Relaxed structures: BaCdOPo

Biaxial strain was applied to BaCdOPo in the (10-10) plane. Positive strain is tensile. Indices refer to the conventional cell of the ordered crystal (P63mc). The atoms and the rest of the lattice relaxed, so that the only stress is the imposed one.

BaCdOPo (P63mc), relaxed in vdW-DF2 (SIESTA):
{"group": "P6_3mc", "cell": {"a": 4.628, "c": 14.07}, "sites": [["Ba", "2b", "1/3", "2/3", 0.0012], ["Cd", "2a", 0, 0, 0.1985], ["O", "2a", 0, 0, 0.0409], ["Po", "2b", "1/3", "2/3", 0.2974]]}

BaCdOPo (P63mc), +0.75% biaxial strain in the (10-10) plane, relaxed in r2SCAN (our DFT code):
{"group": "Cmc2_1", "cell": {"a": 4.54, "b": 7.753, "c": 13.602}, "sites": [["Ba", "4a", 0, 0.3326, 0.5024], ["Cd", "4a", 0, 0.0026, 0.1995], ["O", "4a", 0, 0.0018, 0.0426], ["Po", "4a", 0, 0.3331, 0.7935]]}

BaCdOPo (P63mc), +0.75% biaxial strain in the (10-10) plane, relaxed in PBEsol (our DFT code):
{"group": "Cmc2_1", "cell": {"a": 4.488, "b": 7.665, "c": 13.41}, "sites": [["Ba", "4a", 0, 0.3327, 0.5029], ["Cd", "4a", 0, 0.0023, 0.1995], ["O", "4a", 0, 0.0017, 0.0409], ["Po", "4a", 0, 0.3334, 0.7947]]}

BaCdOPo (P63mc), +0.75% biaxial strain in the (10-10) plane, relaxed in vdW-DF2 (SIESTA):
{"group": "Cmc2_1", "cell": {"a": 4.662, "b": 7.963, "c": 14.178}, "sites": [["Ba", "4a", 0, 0.3329, 0.9986], ["Cd", "4a", 0, 0.0023, 0.3018], ["O", "4a", 0, 0.0015, 0.4585], ["Po", "4a", 0, 0.3333, 0.703]]}

BaCdOPo (P63mc), +1.5% biaxial strain in the (10-10) plane, relaxed in r2SCAN (our DFT code):
{"group": "Cmc2_1", "cell": {"a": 4.574, "b": 7.706, "c": 13.703}, "sites": [["Ba", "4a", 0, 0.3321, 0.9973], ["Cd", "4a", 0, 0.0043, 0.3008], ["O", "4a", 0, 0.0031, 0.4568], ["Po", "4a", 0, 0.3337, 0.7071]]}

BaCdOPo (P63mc), +1.5% biaxial strain in the (10-10) plane, relaxed in PBEsol (our DFT code):
{"group": "Cmc2_1", "cell": {"a": 4.521, "b": 7.617, "c": 13.51}, "sites": [["Ba", "4a", 0, 0.3321, 0.5032], ["Cd", "4a", 0, 0.0042, 0.1992], ["O", "4a", 0, 0.0033, 0.0415], ["Po", "4a", 0, 0.3338, 0.7941]]}

BaCdOPo (P63mc), +1.5% biaxial strain in the (10-10) plane, relaxed in vdW-DF2 (SIESTA):
{"group": "Cmc2_1", "cell": {"a": 4.697, "b": 7.913, "c": 14.284}, "sites": [["Ba", "4a", 0, 0.3324, 0.9984], ["Cd", "4a", 0, 0.0043, 0.3021], ["O", "4a", 0, 0.003, 0.458], ["Po", "4a", 0, 0.3337, 0.7035]]}

BaCdOPo (P63mc), +2.25% biaxial strain in the (10-10) plane, relaxed in r2SCAN (our DFT code):
{"group": "Cmc2_1", "cell": {"a": 4.608, "b": 7.659, "c": 13.805}, "sites": [["Ba", "4a", 0, 0.3316, 0.5032], ["Cd", "4a", 0, 0.0066, 0.1988], ["O", "4a", 0, 0.0047, 0.0438], ["Po", "4a", 0, 0.3338, 0.7922]]}

BaCdOPo (P63mc), +2.25% biaxial strain in the (10-10) plane, relaxed in PBEsol (our DFT code):
{"group": "Cmc2_1", "cell": {"a": 4.555, "b": 7.567, "c": 13.61}, "sites": [["Ba", "4a", 0, 0.3316, 0.5037], ["Cd", "4a", 0, 0.0065, 0.1989], ["O", "4a", 0, 0.0048, 0.0421], ["Po", "4a", 0, 0.334, 0.7933]]}

BaCdOPo (P63mc), +2.25% biaxial strain in the (10-10) plane, relaxed in vdW-DF2 (SIESTA):
{"group": "Cmc2_1", "cell": {"a": 4.732, "b": 7.863, "c": 14.389}, "sites": [["Ba", "4a", 0, 0.332, 0.9981], ["Cd", "4a", 0, 0.0061, 0.3024], ["O", "4a", 0, 0.0043, 0.4574], ["Po", "4a", 0, 0.3342, 0.7041]]}

BaCdOPo (P63mc), +2.25% biaxial strain in the (10-10) plane, other dimensions held, relaxed in r2SCAN (our DFT code):
{"group": "Cmc2_1", "cell": {"a": 4.608, "b": 7.805, "c": 13.805}, "sites": [["Ba", "4a", 0, 0.3325, 0.504], ["Cd", "4a", 0, 0.0028, 0.199], ["O", "4a", 0, 0.0019, 0.0438], ["Po", "4a", 0, 0.3342, 0.7912]]}

BaCdOPo (P63mc), +2.25% biaxial strain in the (10-10) plane, other dimensions held, relaxed in PBEsol (our DFT code):
{"group": "Cmc2_1", "cell": {"a": 4.555, "b": 7.716, "c": 13.61}, "sites": [["Ba", "4a", 0, 0.3325, 0.5047], ["Cd", "4a", 0, 0.003, 0.199], ["O", "4a", 0, 0.002, 0.0421], ["Po", "4a", 0, 0.334, 0.7921]]}

BaCdOPo (P63mc), +2.25% biaxial strain in the (10-10) plane, other dimensions held, relaxed in vdW-DF2 (SIESTA):
{"group": "Cmc2_1", "cell": {"a": 4.732, "b": 8.015, "c": 14.389}, "sites": [["Ba", "4a", 0, 0.3324, 0.9974], ["Cd", "4a", 0, 0.0031, 0.3023], ["O", "4a", 0, 0.0017, 0.4575], ["Po", "4a", 0, 0.3338, 0.7049]]}
